Relaxed surfaces of TaCu3Te4 (P-43m)

Miller indices refer to the conventional cell with roughly a = 5.9 Å. A slab's termination, or an adsorbate's site, needn't be the most stable one. Unless it was free, the lattice is the bulk crystal's, which may come from another functional.

A (100) slab (18 Cu, 6 Ta and 24 Te atoms), relaxed in r2SCAN:
48
Lattice="8.4312 0 0 0 8.4312 0 0 0 32.7852" pbc="T T F"
Cu 0 0 7.853
Te 4.216 2.081 8.871
Te 0 2.219 8.936
Te 0 6.212 8.936
Te 4.216 6.351 8.871
Cu 2.151 2.089 10.433
Cu 6.28 2.089 10.433
Ta 4.216 4.216 10.391
Cu 2.151 6.343 10.433
Cu 6.28 6.343 10.433
Ta 0 0 10.486
Te 2.053 4.216 11.944
Te 6.378 4.216 11.944
Te 2.168 0 11.983
Te 6.263 0 11.983
Cu 0 0 13.423
Cu 4.216 4.216 13.394
Te 4.216 2.056 14.858
Te 0 2.163 14.871
Te 0 6.269 14.871
Te 4.216 6.375 14.858
Ta 0 0 16.399
Cu 2.112 2.104 16.393
Cu 6.32 2.104 16.393
Ta 4.216 4.216 16.386
Cu 2.112 6.327 16.393
Cu 6.32 6.327 16.393
Te 2.16 0 17.927
Te 6.272 0 17.927
Te 2.053 4.216 17.914
Te 6.378 4.216 17.914
Cu 0 0 19.391
Cu 4.216 4.216 19.362
Te 4.216 2.047 20.802
Te 0 2.162 20.841
Te 0 6.269 20.841
Te 4.216 6.384 20.802
Ta 4.216 4.216 22.299
Ta 0 0 22.394
Cu 2.127 2.065 22.352
Cu 6.304 2.065 22.352
Cu 2.127 6.366 22.352
Cu 6.304 6.366 22.352
Te 1.997 4.216 23.849
Te 6.434 4.216 23.849
Te 2.135 0 23.914
Te 6.296 0 23.914
Cu 4.216 4.216 24.932

A (100) slab (9 Cu, 3 Ta and 12 Te atoms), relaxed in r2SCAN with the first 11 atoms held:
24
Lattice="5.9617 0 0 0 5.9617 0 0 0 31.3329" pbc="T T F"
Te 1.529 1.529 11.959
Te 4.433 4.433 11.959
Cu 0 0 13.412
Te 4.433 1.529 14.864
Te 1.529 4.433 14.864
Ta 0 0 16.393
Cu 2.981 0 16.393
Cu 0 2.981 16.393
Te 1.529 1.529 17.921
Te 4.433 4.433 17.921
Cu 0 0 19.373
Cu 0 0 7.814
Te 4.388 1.574 8.869
Te 1.574 4.388 8.869
Cu 2.981 0 10.418
Cu 0 2.981 10.418
Ta 0 0 10.451
Te 4.425 1.537 20.794
Te 1.537 4.425 20.794
Ta 0 0 22.327
Cu 2.981 0 22.343
Cu 0 2.981 22.343
Te 1.493 1.493 23.864
Te 4.468 4.468 23.864

A (110) slab (9 Cu, 3 Ta and 12 Te atoms), relaxed in r2SCAN:
24
Lattice="5.9617 0 0 0 8.4312 0 0 0 27.6546" pbc="T T F"
Te 1.539 8.414 7.431
Cu 0.116 1.947 7.876
Cu 2.97 0.017 9.61
Te 4.441 6.301 9.569
Ta 5.953 8.425 9.62
Te 4.384 2.216 9.668
Cu 0.012 2.112 11.725
Te 1.516 4.241 11.663
Cu 5.918 6.342 11.703
Te 1.524 0 11.781
Te 4.432 2.069 13.827
Cu 2.968 4.228 13.827
Ta 5.953 4.238 13.827
Te 4.419 6.39 13.827
Te 1.524 0 15.874
Cu 0.012 2.112 15.93
Te 1.516 4.241 15.992
Cu 5.918 6.342 15.952
Cu 2.97 0.017 18.045
Te 4.384 2.216 17.987
Ta 5.953 8.425 18.035
Te 4.441 6.301 18.086
Cu 0.116 1.947 19.779
Te 1.539 8.414 20.223

A (311) slab (18 Cu, 6 Ta and 24 Te atoms), relaxed in r2SCAN with the first 20 atoms held:
48
Lattice="8.4312 0 0 4.2156 13.9815 0 0 0 25.7772" pbc="T T F"
Te 2.162 4.432 11.045
Te 6.269 4.432 11.045
Te 8.431 11.407 11.137
Te 4.216 11.504 11.091
Cu 4.216 0 11.529
Cu 2.108 6.991 11.529
Cu 6.323 6.991 11.529
Ta 8.431 5.084 12.428
Te 2.054 0.619 12.843
Te 6.377 0.619 12.843
Te 4.216 7.594 12.935
Te 8.431 7.691 12.889
Cu 2.108 3.178 13.326
Cu 6.323 3.178 13.326
Cu 4.216 10.168 13.326
Ta 4.216 1.271 14.225
Te 6.377 10.788 14.64
Te 10.485 10.788 14.64
Te 8.431 3.781 14.732
Te 4.216 3.878 14.686
Te 6.283 12.091 7.44
Te 10.58 12.091 7.44
Te 8.431 1.883 8.24
Cu 4.216 7.77 8.284
Cu 2.031 0.45 8.372
Cu 6.4 0.45 8.372
Ta 8.431 12.725 8.814
Te 6.44 8.266 9.249
Te 10.423 8.266 9.249
Te 4.216 1.379 9.317
Cu 6.314 10.846 9.709
Cu 10.548 10.846 9.709
Cu 8.431 3.536 10.077
Ta 4.216 8.918 10.65
Cu 8.431 6.364 15.135
Cu 6.281 13.357 15.123
Cu 10.582 13.357 15.123
Ta 4.216 11.436 16.052
Te 8.431 0.032 16.542
Te 2.151 6.94 16.491
Te 6.28 6.94 16.491
Cu 4.216 2.34 16.629
Te 8.431 13.855 16.551
Cu 6.313 9.517 16.925
Cu 10.549 9.517 16.925
Ta 8.431 7.683 17.708
Te 4.216 10.148 18.331
Te 8.431 10.176 18.339

A (111) slab (9 Cu, 3 Ta and 12 Te atoms), relaxed in r2SCAN with the first 8 atoms held:
24
Lattice="8.4312 0 0 4.2156 7.3016 0 0 0 23.505" pbc="T T F"
Cu 4.216 0 10.892
Cu 2.108 3.651 10.892
Cu 6.323 3.651 10.892
Te 2.054 1.186 11.73
Te 6.377 1.186 11.73
Te 4.216 4.93 11.73
Te 8.431 4.868 11.819
Ta 4.216 2.434 12.613
Te 0 0 7.158
Cu 8.431 2.363 7.923
Cu 6.262 6.12 7.923
Cu 10.6 6.12 7.923
Te 4.216 0.091 8.29
Te 2.186 3.606 8.29
Te 6.245 3.606 8.29
Ta 8.431 4.868 9.164
Cu 2.098 1.212 14.329
Cu 6.333 1.212 14.329
Cu 4.216 4.878 14.329
Te 8.431 2.479 15.236
Te 6.362 6.062 15.236
Te 10.5 6.062 15.236
Te 4.216 2.434 15.27
Ta 0 0 15.947
